Relaxed structures from a DFT study of these cases:
- bulk polar (Pca21) HfO2; stress-free
- bulk fcc Al; stress-free
- a shorted capacitor of polar (Pca21) HfO2 (001) between Al(111) electrodes; 8 cation planes thick, fcc Al strained to fit the film, abrupt single-domain model

They can include metastable forms, forms that only their symmetry keeps from distorting, and reference structures, such as a clean host or a free molecule. Many lattices were held, and may come from another functional. Learned potentials proposed many of the starting structures, and made any amorphous part.

A periodic stack of film and electrode (20 Al, 16 Hf and 32 O atoms), relaxed in r2SCAN+rVV10 with its third lattice vector free:
68
Lattice="0 5.0118 0 -5.2214 0 0 -1.4926 -0.8961 32.5245" pbc="T T T"
O -1.877 0.889 0.566
O -4.488 1.55 0.565
O -1.212 3.517 1.201
O -3.823 3.933 1.2
Hf -5.012 2.534 2.434
Hf -2.4 4.916 2.434
O -0.648 0.844 3.118
O -3.259 1.594 3.118
O -1.346 3.518 3.693
O -3.956 3.93 3.693
Hf -5.357 -0.133 4.962
Hf -2.747 2.57 4.962
O -1.896 0.848 5.628
O -4.506 1.589 5.629
O -1.198 3.515 6.218
O -3.809 3.933 6.218
Hf -2.4 -0.123 7.478
Hf -5.011 2.559 7.478
O -0.64 0.843 8.144
O -3.251 1.593 8.144
O -1.338 3.513 8.735
O -3.949 3.934 8.735
Hf -5.359 -0.125 9.994
Hf -2.749 2.561 9.994
O -1.905 0.835 10.648
O -4.515 1.601 10.648
O -1.203 3.51 11.255
O -3.813 3.937 11.256
Hf -2.395 -0.127 12.507
Hf -5.006 2.563 12.506
O -0.612 0.814 13.125
O -3.224 1.621 13.127
O -1.324 3.499 13.779
O -3.934 3.948 13.781
Hf -5.375 -0.114 15.002
Hf -2.766 2.551 15.003
O -1.951 0.785 15.549
O -4.561 1.652 15.558
O -1.256 3.484 16.329
O -3.867 3.967 16.333
Hf -2.384 -0.146 17.482
Hf -4.997 2.588 17.489
O -5.854 0.825 17.942
O -3.239 1.614 17.938
Al -5.801 1.025 19.824
Al -3.203 1.455 19.826
Al -1.545 3.549 20.02
Al -4.164 3.922 20.026
Al -4.289 0.437 22.323
Al -1.687 0.396 22.3
Al -5.571 2.904 22.341
Al -2.969 2.915 22.296
Al -4.27 2.031 24.65
Al -1.662 2.019 24.625
Al -5.593 -0.493 24.652
Al -2.983 -0.492 24.67
Al -5.565 1.144 26.939
Al -2.957 1.134 26.955
Al -4.277 3.616 27.044
Al -1.666 3.614 27.014
Al -4.27 0.306 29.249
Al -1.663 0.302 29.236
Al -5.579 2.768 29.453
Al -2.963 2.785 29.453
O -2.953 2.781 31.238
O -5.565 2.876 31.235
Hf -4.243 1.753 32.464
Hf -1.632 3.906 32.463
